Relaxed structures from a DFT study of a Ga dangling bond (backed by three N) near the interface of SiO2 on the polar faces of GaN

They can include metastable forms and reference structures, such as a clean host or a free molecule. Learned potentials proposed many of the starting structures, and made any amorphous part.

A periodic cell (Ga158H11N150O146Si66, net moment 1 μB), relaxed in HSE06:
531
Lattice="11.0371 11.4701 0 -11.9201 11.4701 0 0.483 -0.349 25.1699" pbc="T T T"
N -9.174 8.862 0.446
N 2.305 8.861 0.447
N -3.019 7.219 0.513
N -3.461 18.688 0.514
N -6.887 11.129 0.615
N 4.593 11.127 0.619
N -2.098 4.197 0.71
N 3.223 5.745 0.725
N 0.119 6.493 0.729
N -6.067 8.024 0.699
N 5.411 8.023 0.7
N -2.539 15.667 0.708
N 2.782 17.215 0.724
N -0.322 17.963 0.727
N -0.769 9.577 0.833
N -5.673 16.362 0.752
N 5.806 16.363 0.753
N -1.21 21.047 0.833
N -1.167 1.202 0.916
N 1.009 3.481 0.859
N -3.76 10.365 0.855
N 7.719 10.364 0.858
N -10.029 11.944 0.854
N 1.449 11.942 0.856
N -1.608 12.672 0.914
N -4.725 13.408 0.907
N 6.755 13.408 0.91
N 0.568 14.95 0.857
N -7.811 14.203 0.973
N 3.669 14.202 0.974
Ga -7.406 9.362 1.225
Ga 4.073 9.36 1.228
Ga -3.466 5.447 1.269
Ga 1.881 7.075 1.273
Ga -1.224 7.749 1.261
Ga -4.28 8.559 1.331
Ga 7.198 8.558 1.332
Ga -10.449 10.102 1.321
Ga 1.03 10.1 1.323
Ga -3.908 16.916 1.268
Ga 1.44 18.545 1.271
Ga -1.665 19.219 1.26
Ga -2.503 2.446 1.445
Ga 2.763 4.007 1.443
Ga -0.356 4.752 1.371
Ga 4.997 6.214 1.378
Ga -5.164 11.596 1.393
Ga 6.316 11.596 1.396
Ga -8.203 12.366 1.363
Ga 3.277 12.365 1.363
Ga -2.945 13.916 1.442
Ga 2.322 15.477 1.441
Ga -0.797 16.222 1.368
Ga 4.556 17.685 1.377
Ga 0.563 1.715 1.504
Ga -2.025 10.902 1.498
Ga 9.454 10.901 1.5
Ga 0.121 13.185 1.504
Ga -6.043 14.668 1.531
Ga 5.437 14.668 1.532
N -1.23 7.785 3.249
N -7.389 9.328 3.224
N 4.089 9.327 3.227
N -1.671 19.256 3.247
N -0.334 4.734 3.327
N -3.421 5.506 3.259
N -6.494 6.266 3.317
N 4.983 6.266 3.317
N 1.896 7.056 3.255
N -4.29 8.545 3.283
N 7.188 8.545 3.284
N -10.458 10.08 3.283
N 1.02 10.079 3.284
N -8.244 12.37 3.34
N 3.235 12.37 3.339
N -0.776 16.204 3.324
N -3.864 16.976 3.258
N 1.455 18.527 3.253
N 0.581 1.688 3.424
N -2.529 2.449 3.396
N 2.764 3.988 3.374
N -2.063 10.855 3.42
N 9.416 10.855 3.422
N -5.171 11.6 3.351
N 6.309 11.6 3.354
N 0.14 13.157 3.423
N -2.971 13.918 3.393
N -6.055 14.672 3.443
N 5.425 14.672 3.444
N 2.323 15.458 3.373
Ga 0.118 6.532 3.908
Ga -2.974 7.27 3.939
Ga -6.067 8.059 3.924
Ga 5.412 8.058 3.926
Ga -9.132 8.826 3.932
Ga 2.346 8.825 3.934
Ga -0.738 9.55 3.948
Ga 2.773 17.251 3.949
Ga -0.323 18.003 3.905
Ga -3.415 18.74 3.938
Ga -1.179 21.02 3.948
Ga -1.192 1.18 4.028
Ga 0.997 3.484 4.001
Ga -2.106 4.251 3.968
Ga -5.164 5.008 3.982
Ga 3.213 5.78 3.952
Ga -3.845 10.324 3.972
Ga 7.635 10.324 3.974
Ga -6.937 11.088 3.963
Ga 4.542 11.088 3.964
Ga -10.012 11.856 3.968
Ga 1.467 11.856 3.967
Ga -1.634 12.649 4.025
Ga -4.732 13.38 4.011
Ga 6.748 13.38 4.014
Ga -7.84 14.16 4.006
Ga 3.64 14.16 4.005
Ga 0.556 14.954 3.998
Ga -2.548 15.721 3.964
Ga -5.607 16.478 3.981
N 0.996 3.467 5.932
N -2.108 4.25 5.918
N -5.174 5.008 5.928
N 3.227 5.768 5.897
N 0.126 6.526 5.881
N -2.974 7.281 5.902
N -6.054 8.055 5.896
N 5.424 8.054 5.897
N -9.129 8.833 5.893
N 2.349 8.832 5.896
N -0.732 9.56 5.901
N -3.844 10.327 5.926
N 7.635 10.327 5.928
N -6.935 11.093 5.925
N 4.544 11.093 5.927
N -10.028 11.856 5.92
N 1.452 11.855 5.919
N -4.747 13.39 5.945
N 6.732 13.39 5.948
N 0.555 14.937 5.928
N -2.55 15.72 5.913
N -5.617 16.479 5.927
N 2.786 17.238 5.894
N -0.316 17.997 5.877
N -3.416 18.752 5.9
N -1.174 21.031 5.9
N -1.635 12.637 5.97
N 9.844 12.638 5.973
N -7.845 14.169 5.955
N 3.635 14.168 5.954
Ga -0.331 4.736 6.534
Ga 1.904 7.042 6.507
Ga -1.209 7.794 6.537
Ga -2.065 10.822 6.543
Ga 9.414 10.823 6.545
Ga -2.982 13.927 6.534
Ga 8.498 13.927 6.539
Ga -0.774 16.207 6.527
Ga 1.463 18.512 6.502
Ga -1.651 19.265 6.535
Ga 0.594 1.677 6.568
Ga 2.748 4 6.558
Ga -3.426 5.514 6.592
Ga 4.982 6.275 6.572
Ga -4.292 8.551 6.568
Ga 7.187 8.55 6.568
Ga -7.368 9.314 6.572
Ga 4.111 9.314 6.573
Ga 1.014 10.084 6.573
Ga -5.166 11.602 6.565
Ga 6.314 11.602 6.566
Ga -8.271 12.366 6.554
Ga 3.208 12.367 6.554
Ga 0.152 13.147 6.563
Ga -6.063 14.692 6.552
Ga 5.416 14.692 6.554
Ga 2.308 15.469 6.554
Ga -3.868 16.984 6.589
Ga 4.541 17.746 6.569
Ga 0.573 21.555 6.573
N 1.926 7.044 8.436
N 1.485 18.515 8.43
N 0.609 1.67 8.526
N 2.716 4.012 8.5
N -0.336 4.714 8.479
N 4.986 6.271 8.535
N -1.217 7.798 8.491
N -4.282 8.557 8.532
N 7.197 8.556 8.532
N -7.352 9.314 8.547
N 4.126 9.314 8.547
N 1.015 10.091 8.548
N -2.045 10.809 8.492
N 9.435 10.811 8.494
N -5.157 11.608 8.52
N 6.323 11.608 8.522
N -8.28 12.37 8.504
N 3.201 12.371 8.504
N 0.165 13.138 8.519
N -2.998 13.925 8.46
N 8.481 13.925 8.466
N -6.075 14.7 8.497
N 5.402 14.699 8.5
N 2.276 15.48 8.493
N -0.78 16.186 8.47
N 4.547 17.742 8.532
N -1.658 19.268 8.489
N 0.573 21.561 8.548
N -3.446 5.51 8.556
N -3.888 16.98 8.551
Ga 0.157 6.519 9.003
Ga -1.652 12.643 9.006
Ga 9.829 12.644 9.014
Ga -0.284 17.99 8.996
Ga -2.106 4.222 9.129
Ga 2.332 8.795 9.139
Ga -6.933 11.133 9.119
Ga 4.546 11.132 9.119
Ga -4.756 13.419 9.122
Ga 6.723 13.418 9.125
Ga -7.87 14.197 9.053
Ga 3.608 14.198 9.056
Ga -2.548 15.691 9.122
Ga 1.89 20.264 9.136
Ga 0.978 3.46 9.194
Ga 3.213 5.771 9.182
Ga -2.969 7.285 9.195
Ga -6.018 8.024 9.2
Ga 5.461 8.025 9.201
Ga -0.732 9.544 9.203
Ga -3.806 10.341 9.162
Ga 7.673 10.34 9.161
Ga -10.014 11.864 9.226
Ga 1.465 11.865 9.221
Ga 0.534 14.93 9.18
Ga -5.655 16.455 9.234
Ga 5.821 16.455 9.236
Ga 2.772 17.242 9.172
Ga -3.409 18.754 9.194
Ga -1.173 21.013 9.202
N 0.219 6.519 10.868
N -1.686 12.654 10.882
N 9.795 12.654 10.889
N -7.925 14.223 10.937
N 3.546 14.228 10.94
N -0.221 17.99 10.862
N -2.123 4.208 11.067
N 3.228 5.771 11.114
N 2.372 8.803 11.086
N -3.739 10.37 11.109
N 7.741 10.369 11.108
N -6.945 11.148 11.101
N 4.534 11.15 11.101
N -4.792 13.428 11.068
N 6.683 13.427 11.072
N -2.563 15.676 11.059
N 2.785 17.234 11.094
N 1.932 20.267 11.084
N 0.897 3.426 11.24
N -2.972 7.274 11.173
N -5.995 8.05 11.22
N 5.486 8.053 11.219
N -0.688 9.487 11.242
N 0.455 14.9 11.201
N -5.7 16.427 11.244
N 5.772 16.425 11.248
N -3.411 18.741 11.171
N -1.13 20.955 11.242
N -9.992 11.87 11.28
N 1.488 11.877 11.277
Ga -7.351 9.339 11.458
Ga 4.128 9.34 11.461
Ga -0.377 4.845 11.613
Ga -0.818 16.312 11.597
Ga 0.435 1.565 11.714
Ga -1.133 7.599 11.661
Ga -1.94 10.91 11.666
Ga 9.538 10.907 11.666
Ga -5.123 11.633 11.687
Ga 6.357 11.631 11.688
Ga -8.176 12.516 11.727
Ga 3.305 12.517 11.724
Ga -0.007 13.044 11.689
Ga -2.997 13.886 11.65
Ga 8.481 13.885 11.653
Ga -6.197 14.591 11.709
Ga 5.277 14.588 11.715
Ga -1.573 19.065 11.66
Ga 2.729 3.99 11.829
Ga -3.463 5.452 11.762
Ga 1.888 7.005 11.782
Ga 2.273 15.467 11.78
Ga -3.898 16.919 11.762
Ga 1.451 18.467 11.774
Ga -4.212 8.624 11.88
Ga 7.27 8.622 11.877
Ga 1.095 10.036 11.915
Ga 0.654 21.498 11.914
Ga 4.92 6.269 11.953
Ga 4.469 17.737 11.954
O -0.861 6.046 13.058
O -1.296 17.509 13.05
O -0.959 11.805 13.168
O 10.519 11.805 13.175
O -7.036 13.518 13.187
O 4.435 13.525 13.199
H 1.652 6.967 13.293
H 2.282 15.399 13.309
H 1.231 18.401 13.287
O -5.271 11.342 13.432
O 6.204 11.32 13.43
O -2.965 13.473 13.414
O 8.506 13.467 13.416
O -3.307 5.323 13.553
O -3.734 16.766 13.551
O -4.1 8.964 13.67
O 7.399 8.955 13.667
O -10.009 9.753 13.66
O 1.478 9.779 13.661
O 4.803 6.395 13.777
O 4.338 17.852 13.78
Si -1.89 5.585 14.242
Si -2.091 12.405 14.235
Si 9.383 12.404 14.24
Si -2.319 17.044 14.239
Si -4.411 10.386 14.388
Si 7.071 10.371 14.388
O -2.978 11.131 14.724
O 8.498 11.13 14.729
Si -6.99 13.901 14.786
Si 4.507 13.891 14.804
O 3.158 8.078 14.911
Si -9.106 9.478 14.948
Si 2.38 9.493 14.947
O -5.882 15.099 14.882
O 5.607 15.1 14.885
O 2.7 19.529 14.93
O -1.367 4.253 14.967
O -7.939 10.615 14.964
O 3.542 10.635 14.977
O -1.779 15.723 14.969
Si 3.919 6.668 15.098
Si 3.48 18.128 15.119
O 2.787 5.487 15.233
O -8.46 14.41 15.23
O -1.871 6.826 15.28
O 3.056 14.374 15.324
O 2.371 16.94 15.313
O -2.314 18.29 15.271
O -0.9 1.685 15.454
O -1.336 13.15 15.453
O 0.954 3.521 15.673
O -5.375 10.28 15.7
O 6.106 10.251 15.697
O -6.563 12.679 15.739
O 4.975 12.666 15.734
O 0.532 14.965 15.69
Si -0.608 3.209 15.93
Si 2.467 4.042 15.879
Si -1.034 14.67 15.934
Si 2.043 15.482 15.927
O -4.113 5.821 16.04
Si -6.757 11.082 15.973
Si 4.739 11.078 15.977
O -4.561 17.294 16.031
Si -5.152 15.768 16.167
Si 6.327 15.768 16.175
O 1.52 9.554 16.3
O 1.072 21.03 16.3
Si -2.97 6.928 16.446
Si -3.413 18.397 16.437
O 4.754 6.74 16.526
O -6.699 6.759 16.532
O -3.305 8.503 16.674
O 8.175 8.501 16.669
O 7.449 14.747 16.715
O -4.024 14.75 16.7
O -0.99 9.844 16.854
O -1.435 21.318 16.86
O -6.296 15.891 17.311
O 5.177 15.897 17.312
O -1.143 3.34 17.469
O 2.645 4.151 17.457
Si -2.465 9.631 17.493
Si 0.482 9.574 17.507
Si 9.009 9.63 17.496
O -7.241 10.79 17.486
O 4.254 10.798 17.492
O -1.582 14.8 17.469
O 2.181 15.576 17.511
Si 0.037 21.043 17.509
O -3.369 10.958 17.684
O 8.101 10.954 17.69
Si 5.262 5.913 17.849
O -2.372 6.449 17.869
Si 4.822 17.389 17.855
O -2.814 17.916 17.859
Si -3.111 14.656 18.044
Si -2.668 3.188 18.053
O 0.524 8.153 18.302
O 0.079 19.619 18.301
O -10.588 10.777 18.529
O 0.891 10.781 18.524
O -4.884 6.413 18.688
O 6.594 6.416 18.675
O -3.364 13.275 18.822
O 8.128 13.274 18.828
Si 2.745 4.853 18.89
O 4.063 5.801 18.92
Si 2.301 16.32 18.918
O 3.614 17.276 18.916
O -2.103 9.187 19.013
O 9.369 9.183 19.015
Si -7.041 11.261 19.02
Si 4.44 11.274 19.026
Si -3.913 11.769 18.992
Si 7.567 11.772 18.999
O -3.129 4.347 19.097
Si -3.351 5.954 19.064
O -3.575 15.815 19.086
Si -3.795 17.423 19.054
O 1.456 5.782 19.189
O -5.5 11.71 19.151
O 5.981 11.725 19.166
O 1.01 17.251 19.204
O -7.928 12.594 19.28
O 3.554 12.609 19.281
Si 0.988 7.279 19.588
Si 0.541 18.75 19.592
O 2.893 3.618 19.898
O 2.459 15.106 19.949
O -7.453 10.016 20
O 4.021 10.028 20.003
Si -10.729 11.309 20.058
Si 0.75 11.313 20.054
O 2.267 8.019 20.237
O 1.818 19.491 20.241
O 1.647 1.375 20.28
O -3.326 11.071 20.338
O 8.155 11.072 20.343
O 1.211 12.847 20.281
Si -8.795 13.544 20.272
Si 2.687 13.551 20.284
Si -2.045 10.095 20.359
Si 9.43 10.09 20.362
O -3.328 18.076 20.445
O -2.882 6.611 20.453
O -0.784 11.092 20.484
O 10.697 11.079 20.491
O -0.251 7.116 20.643
O -0.7 18.59 20.643
Si -8.611 9.349 20.934
Si 2.866 9.351 20.933
O -9.797 10.44 21.042
O 1.673 10.433 21.038
Si -1.712 7.354 21.291
Si -2.162 18.82 21.289
O -1.996 8.939 21.471
O -2.45 20.404 21.473
O -7.963 13.663 21.65
O 3.519 13.652 21.662
O -6.576 11.518 22.349
O 4.911 11.515 22.354
O -8.236 8.913 22.459
O 3.241 8.915 22.458
O -1.829 6.757 22.818
Si -7.096 12.959 22.8
Si 4.389 12.953 22.809
O -2.279 18.223 22.815
O -5.753 8.969 23.427
O 5.725 8.966 23.427
O 4.932 4.501 23.505
O 1.133 7.651 23.528
O 4.492 15.969 23.505
O 0.69 19.123 23.528
O -1.687 2.242 23.627
O -3.111 4.421 23.648
O -0.418 4.607 23.554
O 2.337 5.048 23.571
O -5.887 13.727 23.565
O -2.126 13.713 23.624
O 5.595 13.725 23.574
O -3.554 15.89 23.648
O -0.86 16.08 23.553
O 1.897 16.52 23.57
O 1.119 1.181 23.747
O -4.504 6.574 23.664
O 6.972 6.572 23.666
O 0.681 12.651 23.747
O 4.272 6.926 23.822
O -3.16 8.644 23.837
O 8.317 8.642 23.84
Si 2.305 8.699 23.784
Ga -5.878 10.71 23.789
O -1.572 10.659 23.844
Ga 5.604 10.706 23.795
O 9.908 10.656 23.846
O -4.133 11.228 23.824
O 7.348 11.227 23.828
O 3.835 18.395 23.82
Si 1.863 20.17 23.785
Ga 0.774 5.902 23.938
Si -2.95 7.059 23.943
O -9.803 10.206 23.876
O 1.674 10.204 23.878
O -8.229 12.529 23.947
Ga 0.333 17.373 23.937
Si -3.394 18.527 23.944
O 3.256 12.52 23.955
Ga -5.315 15.483 23.968
Ga 6.165 15.483 23.97
Ga -0.625 0.897 24.112
Si -1.682 3.779 24.056
Si 3.783 5.394 24.1
Si -5.74 7.568 24.1
Si 5.737 7.566 24.102
Ga -1.064 12.368 24.11
Si -2.124 15.249 24.055
Si 3.343 16.864 24.098
Si -3.036 10.174 24.258
Si 8.444 10.172 24.261
Si -9.601 11.755 24.266
Si 1.879 11.752 24.268
H 1.501 3.077 25.008
H -0.342 9.348 24.988
H 1.062 14.546 25.006
H -0.784 20.82 24.989
H -4.27 13.024 25.053
H 7.21 13.023 25.056
H -7.251 13.868 25.128
H 4.232 13.868 25.13
